Relaxed surfaces of BO2H (P1)

Miller indices refer to the conventional cell with roughly a = 4.1 Å, b = 8.2 Å, c = 4.2 Å, alpha = 116.2°, beta = 116.4°, gamma = 90.3°. A slab's termination, or an adsorbate's site, needn't be the most stable one. Unless it was free, the lattice is the bulk crystal's, which may come from another functional.

A (1-20) slab (16 B, 16 H and 32 O atoms), relaxed in r2SCAN with the first 28 atoms held:
64
Lattice="4.2415 0 0 1.2148 8.9993 0 0 0 23.7892" pbc="T T F"
B 2.304 2.256 9.76
B 3.028 6.777 9.828
O 2.628 0.896 10.05
O 3.256 5.403 10.107
H 5.219 7.407 10.208
H 0.691 5.106 10.618
H 0.097 0.707 10.659
H 3.894 2.968 10.731
O 2.926 3.137 10.829
O 3.582 7.653 10.792
B 2.107 0.029 11.041
B 2.724 4.646 11.18
O 0.661 0.296 11.353
O 1.268 4.858 11.38
O 2.787 0.351 12.41
O 3.355 4.835 12.46
B 4.223 0.04 12.738
B 4.714 4.519 12.669
O 0.796 3.159 12.96
O 1.425 7.665 13.017
H 2.173 0.67 13.118
H 3.101 7.368 13.527
H 2.507 2.969 13.569
H 2.063 5.231 13.64
O 0.536 0.916 13.701
O 1.095 5.399 13.739
B 4.517 2.292 13.951
B 5.134 6.908 14.09
H 3.182 1.365 5.981
H 3.583 5.685 6.021
O 3.299 0.418 6.09
O 3.783 4.755 6.152
B 4.162 0.069 7.087
B 4.744 4.489 7.086
O 0.828 3.154 7.242
O 1.407 7.695 7.173
H 2.493 2.966 7.792
O 1.139 5.424 7.844
H 3.101 7.508 7.808
O 0.513 0.899 7.968
B 5.138 6.78 8.116
B 0.325 2.289 8.286
O 3.079 2.613 8.503
O 3.693 7.069 8.461
O 1.585 7.056 9.52
O 0.934 2.57 9.6
O 3.068 2.579 14.285
O 3.671 7.113 14.302
O 0.948 2.612 15.347
O 1.531 7.121 15.388
B 2.389 2.356 15.637
B 2.888 6.787 15.56
H 4.662 3.184 15.945
O 2.62 0.994 15.994
O 3.219 5.48 15.962
H 4.533 7.733 16.365
O 2.92 3.245 16.608
O 3.564 7.761 16.619
B 1.869 0.118 16.654
B 2.515 4.563 16.674
H 0.313 1.12 17.276
H 1.061 5.701 17.312
O 0.746 0.267 17.383
O 1.41 4.813 17.429

A (01-1) slab (12 B, 12 H and 24 O atoms), relaxed in r2SCAN with the first 20 atoms held:
48
Lattice="4.1157 0 0 1.938 7.1091 0 0 0 26.8281" pbc="T T F"
O 1.561 1.254 11.078
H 4.201 5.634 11.2
O 3.252 5.458 11.42
O 3.603 2.303 11.863
B 0.655 1.34 12.252
H 1.519 4.135 12.34
O 0.076 0.096 12.603
H 3.01 2.403 12.646
B 2.673 5.952 12.72
O 1.533 4.907 12.949
O 1.384 2.014 13.295
O 3.59 5.89 13.797
B 4.638 4.966 14.06
H 3.643 0.7 14.182
B 0.753 2.435 14.485
O 4.182 3.686 14.461
O 3.789 1.389 14.874
H 2.313 5.769 14.996
O 5.48 5.593 15.216
O 1.716 2.438 15.659
H 3.287 0.312 6.837
O 3.44 1.125 7.336
O 5.094 5.437 7.635
H 1.889 5.133 7.671
B 2.863 1.042 8.551
O 2.01 0.006 8.931
B 4.584 5.796 8.893
H 3.605 3.82 8.964
O 3.345 4.748 9.14
O 3.17 2.036 9.454
O 5.441 5.724 10.048
H 1.479 0.579 10.325
B 2.386 4.832 10.284
B 2.565 2.32 10.695
O 1.919 3.572 10.762
H 3.785 4.257 15.931
B 2.879 1.458 16.039
O 2.33 0.232 16.416
H 1.091 2.399 16.427
B 4.882 6.108 16.495
O 3.685 4.993 16.628
O 3.653 2.134 17.082
B 2.597 4.896 17.554
O 1.65 5.841 17.576
B 3.335 2.664 18.294
O 2.569 3.823 18.385
O 3.796 2.084 19.429
H 3.545 2.585 20.209

A (02-1) slab (16 B, 16 H and 32 O atoms), relaxed in r2SCAN with the first 22 atoms held:
64
Lattice="4.1157 0 0 -0.2903 7.9404 0 0 0 26.0537" pbc="T T F"
H 1.519 2.31 10.547
H 3.353 6.353 10.523
O 1.533 2.698 11.452
O 3.499 6.627 11.46
B 0.462 7.732 11.619
B 2.673 3.725 11.75
O 0.066 0.903 12.196
O 2.014 4.881 12.246
B 0.522 2.218 12.456
B 2.593 6.142 12.533
O 3.59 3.155 12.667
O 1.425 7.173 12.651
H 0.833 6.887 13.387
H 2.313 2.476 13.662
O 1.364 2.216 13.771
O 3.322 6.235 13.771
H 3.747 0.614 13.946
H 1.465 4.657 13.922
O 3.762 1.001 14.851
O 1.611 4.931 14.859
B 2.691 6.036 15.017
B 0.786 2.029 15.148
H -0.017 1.308 6.905
O 3.288 1.813 7.027
H 1.948 5.393 6.959
O 1.111 5.857 7.085
H 3.657 3.606 7.477
H 1.431 7.533 7.474
O 1.49 0.402 8.009
O 3.371 4.39 7.992
B 2.618 1.514 8.227
B 0.504 5.494 8.325
O 1.919 2.594 8.803
O 3.869 6.582 8.869
B 2.397 3.923 9.053
B 0.323 7.854 9.147
O 3.556 0.906 9.272
O 1.332 4.831 9.28
H 2.934 0.577 9.975
H 0.075 4.192 10.229
O 3.246 3.906 10.366
O 1.084 7.936 10.369
O 2.004 7.145 15.565
O 0.15 3.183 15.682
B 2.74 0.496 15.853
B 0.706 4.475 15.937
O 1.701 1.448 16.075
O 3.629 5.448 16.06
H 2.991 5.035 16.704
H 0.443 0.724 17.008
O 3.606 0.491 17.168
O 1.435 4.602 17.177
H 3.899 2.933 17.25
H 1.991 6.445 17.762
O 3.823 3.242 18.204
O 1.707 7.155 18.369
B 0.875 4.347 18.498
B 3.117 0.369 18.594
B 2.651 2.805 18.922
B 0.487 6.764 19.022
O 2.435 1.491 19.066
O 0.18 5.47 19.062
O 1.792 3.736 19.373
O 3.81 7.774 19.428

A (110) slab (16 B, 16 H and 32 O atoms), relaxed in r2SCAN with the first 26 atoms held:
64
Lattice="4.2415 0 0 -1.7736 9.0053 0 0 0 24.4288" pbc="T T F"
O 0.268 1.404 10.056
O -1.407 7.989 10.084
H 1.542 6.943 10.757
B 2.165 3.655 10.892
O 0.574 6.889 10.944
O 0.719 3.418 11.228
B 0.039 2.013 11.319
O 2.845 2.407 11.54
H 0.155 4.192 11.455
O 2.686 4.829 11.489
H 2.231 1.799 12.023
O 0.594 1.294 12.406
B 0.372 6.919 12.494
B 2.362 5.444 12.736
O -1.084 6.778 12.748
H 2.581 7.577 12.801
O 1.003 5.725 12.992
O 0.904 8.145 12.964
H -0.289 4.678 13.665
B 0.333 1.39 13.8
O 2.984 4.624 13.852
O 3.129 1.153 14.136
B 0.676 8.753 14.227
O 1.013 0.142 14.448
H 2.565 1.927 14.363
O 0.854 2.564 14.397
H -0.373 5.139 6.182
O 0.317 2.295 6.564
O -0.05 5.939 6.604
O 2.428 1.325 6.806
B 1.653 2.466 6.844
B 3.792 1.224 6.907
O 2.113 3.683 7.18
H -0.787 8.948 7.265
O 0.033 0.047 7.408
B -0.271 5.922 7.973
H 1.936 6.449 8.231
B 1.86 4.322 8.431
O 2.535 5.692 8.406
O 0.245 7.112 8.574
O 0.425 4.691 8.666
H -0.194 4.029 9.055
O 2.408 3.539 9.495
O 2.556 0.049 9.84
B -0.04 7.657 9.813
B 3.962 0.158 9.921
H 1.999 0.861 9.87
H -1.347 8.606 15.03
O 1.204 8.081 15.361
B 2.804 4.587 15.455
B 0.526 3.041 15.745
H 0.793 5.246 15.72
O 1.385 4.464 15.778
O 3.419 3.428 15.886
O -0.827 5.843 15.858
B 0.731 8.422 16.655
O 0.866 2.19 16.812
H 1.794 1.954 16.93
B -1.057 6.623 16.965
H 3.855 0.883 17.125
O -0.382 7.801 17.142
O 3.033 0.413 17.382
H 1.869 5.451 17.825
O 2.253 6.329 17.911
